Relaxed crystal structures

In3TaSe4 (I-43m), relaxed in r2SCAN+rVV10:
{"group": "I-43m", "cell": {"a": 7.79}, "sites": [["In", "6b", 0, 0.5, 0.5], ["Ta", "2a", 0, 0, 0], ["Se", "8c", 0.1775, 0.1775, 0.1775]]}

InAlSe2 (C2/c), relaxed in r2SCAN+rVV10:
{"group": "C2/c", "cell": {"a": 10.686, "b": 10.67, "c": 15.755, "beta": 97.68}, "sites": [["In", "8f", 0.4396, 0.2031, 0.1069], ["In", "8f", 0.2486, 0.0967, 0.6201], ["Al", "8f", 0.3961, 0.2018, 0.8368], ["Al", "8f", 0.1409, 0.0511, 0.3388], ["Se", "4e", 0, 0.9189, 0.25], ["Se", "4e", 0, 0.438, 0.25], ["Se", "8f", 0.2243, 0.4127, 0.0713], ["Se", "8f", 0.258, 0.1778, 0.2528], ["Se", "8f", 0.4553, 0.3162, 0.5668]]}

Tl2In2SeS3 (C2/c), relaxed in r2SCAN+rVV10:
{"group": "C2/c", "cell": {"a": 11.071, "b": 11.019, "c": 15.275, "beta": 106.25}, "sites": [["Tl", "8f", 0.4283, 0.2302, 0.1212], ["Tl", "8f", 0.1933, 0.0136, 0.6228], ["In", "8f", 0.4078, 0.1572, 0.8432], ["In", "8f", 0.1629, 0.0938, 0.3549], ["S", "4e", 0, 0.9646, 0.25], ["S", "4e", 0, 0.4792, 0.25], ["S", "8f", 0.1951, 0.4428, 0.0526], ["S", "8f", 0.2638, 0.2268, 0.2664], ["Se", "8f", 0.4413, 0.2937, 0.5388]]}

Mg2InPSe2 (Imm2), relaxed in r2SCAN+rVV10:
{"group": "Imm2", "cell": {"a": 12.606, "b": 4.178, "c": 5.943}, "sites": [["In", "2a", 0, 0, 0.015], ["Mg", "4c", 0.3373, 0, -0.0137], ["P", "2b", 0, 0.5, 0.2468], ["Se", "4c", 0.1676, 0, 0.7411]]}

MgInPSe (Pmn21), relaxed in r2SCAN+rVV10:
{"group": "Pmn2_1", "cell": {"a": 4.171, "b": 8.39, "c": 5.92}, "sites": [["In", "2a", 0, 0.1067, 0.008], ["Mg", "2a", 0, 0.6268, 1.0008], ["P", "2a", 0, 0.8677, 0.7483], ["Se", "2a", 0, 0.3734, 0.7551]]}

Mg3In2AlP3Se3 (Pmn21), relaxed in r2SCAN+rVV10:
{"group": "Pmn2_1", "cell": {"a": 12.287, "b": 8.294, "c": 5.855}, "sites": [["Al", "2a", 0, 0.1101, 0.008], ["In", "4b", 0.3345, 0.1044, 0.0135], ["Mg", "2a", 0, 0.6258, 0.0057], ["Mg", "4b", 0.334, 0.6354, 0.0034], ["P", "2a", 0, 0.8799, 0.7715], ["P", "4b", 0.342, 0.8717, 0.7359], ["Se", "2a", 0, 0.3588, 0.7738], ["Se", "4b", 0.3332, 0.3758, 0.7653]]}

Mg3In2AlP3Se2S (Pmn21), relaxed in r2SCAN+rVV10:
{"group": "Pmn2_1", "cell": {"a": 12.221, "b": 8.212, "c": 5.804}, "sites": [["Al", "2a", 0, 0.1159, 0.006], ["In", "4b", 0.3354, 0.1063, 0.0129], ["Mg", "2a", 0, 0.6159, 0.9993], ["Mg", "4b", 0.3389, 0.6367, 0.0184], ["P", "2a", 0, 0.879, 0.7757], ["P", "4b", 0.342, 0.8689, 0.7375], ["S", "2a", 0, 0.3545, 0.7781], ["Se", "4b", 0.3341, 0.3806, 0.7668]]}

Mg2InPSe2 (P63mc), relaxed in r2SCAN+rVV10:
{"group": "P6_3mc", "cell": {"a": 12.586, "c": 6.812}, "sites": [["In", "6c", 0.1039, 0.8961, 0], ["P", "6c", 0.1132, 0.8868, 0.3711], ["Mg", "6c", 0.4453, 0.5547, 0.0015], ["Se", "6c", 0.4442, 0.5558, 0.3775], ["Mg", "6c", 0.7787, 0.2213, 0.9967], ["Se", "6c", 0.778, 0.222, 0.3765]]}

MgInAlP2Se (Pc), relaxed in r2SCAN+rVV10:
{"group": "Pc", "cell": {"a": 7.016, "b": 12.297, "c": 7.023, "beta": 109.63}, "sites": [["In", "2a", 0, 0.0796, 0], ["Al", "2a", 0.498, 0.0834, 0.501], ["P", "2a", 0.3866, 0.0704, 0.1408], ["P", "2a", 0.8589, 0.0912, 0.6137], ["In", "2a", 0.5104, 0.2321, -0.0096], ["Al", "2a", 0.004, 0.2374, 0.4923], ["P", "2a", 0.3617, 0.2384, 0.6074], ["P", "2a", 0.8899, 0.2499, 0.1386], ["Mg", "2a", 1.0063, 0.413, -0.0028], ["Mg", "2a", 0.5022, 0.4038, 0.4946], ["Se", "2a", 0.3896, 0.4176, 0.112], ["Se", "2a", 0.8907, 0.4055, 0.6101]]}

Mg3In2AlP3Se2S (Pmn21), relaxed in r2SCAN:
{"group": "Pmn2_1", "cell": {"a": 12.254, "b": 8.235, "c": 5.82}, "sites": [["Al", "2a", 0, 0.116, 0.006], ["In", "4b", 0.3353, 0.1065, 0.0131], ["Mg", "2a", 0, 0.6166, 0.9995], ["Mg", "4b", 0.339, 0.6368, 0.0179], ["P", "2a", 0, 0.8795, 0.7752], ["P", "4b", 0.3421, 0.8693, 0.7376], ["S", "2a", 0, 0.3546, 0.7782], ["Se", "4b", 0.334, 0.3806, 0.7665]]}

Mg3In2AlP3Se2S (Pmn21), relaxed in r2SCAN+rVV10:
{"group": "Pmn2_1", "cell": {"a": 12.24, "b": 16.394, "c": 5.787}, "sites": [["Al", "2a", 0, 0.0611, -0.01], ["In", "4b", 0.3374, 0.0625, -0.0128], ["P", "2a", 0, 0.9381, 0.7666], ["P", "4b", 0.1597, 0.0617, 0.2217], ["Al", "2a", 0, 0.8183, 0], ["In", "4b", 0.1668, 0.1775, 0.5096], ["P", "2a", 0, 0.182, 0.7671], ["P", "4b", 0.3436, 0.1888, 0.7349], ["Mg", "2a", 0, 0.313, -0.0055], ["Mg", "4b", 0.3403, 0.3056, 0.0116], ["S", "2a", 0, 0.6982, 0.7748], ["Se", "4b", 0.1672, 0.3143, 0.2596], ["Mg", "2a", 0, 0.5678, 1.0008], ["Mg", "4b", 0.1621, 0.438, 0.5281], ["S", "2a", 0, 0.4412, 0.7709], ["Se", "4b", 0.3358, 0.4363, 0.7706]]}

Mg3In2AlP3Se2S (Pmc21), relaxed in r2SCAN+rVV10:
{"group": "Pmc2_1", "cell": {"a": 12.211, "b": 14.261, "c": 6.668}, "sites": [["Al", "2a", 0, 0.0805, -0.0149], ["In", "4c", 0.3359, 0.0823, -0.0128], ["P", "2a", 0, 0.0729, 0.345], ["P", "4c", 0.3436, 0.0888, 0.3714], ["Al", "2b", 0.5, 0.1651, 0.5], ["In", "4c", 0.1644, 0.1535, 0.5034], ["P", "2b", 0.5, 0.1702, 0.8505], ["P", "4c", 0.1579, 0.1619, 0.881], ["Mg", "2b", 0.5, 0.3278, 0.0093], ["Mg", "4c", 0.161, 0.3308, 0.9899], ["S", "2b", 0.5, 0.3201, 0.3821], ["Se", "4c", 0.1642, 0.3317, 0.3778], ["Mg", "2a", 0, 0.422, 0.5171], ["Mg", "4c", 0.3392, 0.4094, 0.5023], ["S", "2a", 0, 0.4195, 0.882], ["Se", "4c", 0.3345, 0.4202, 0.8843]]}
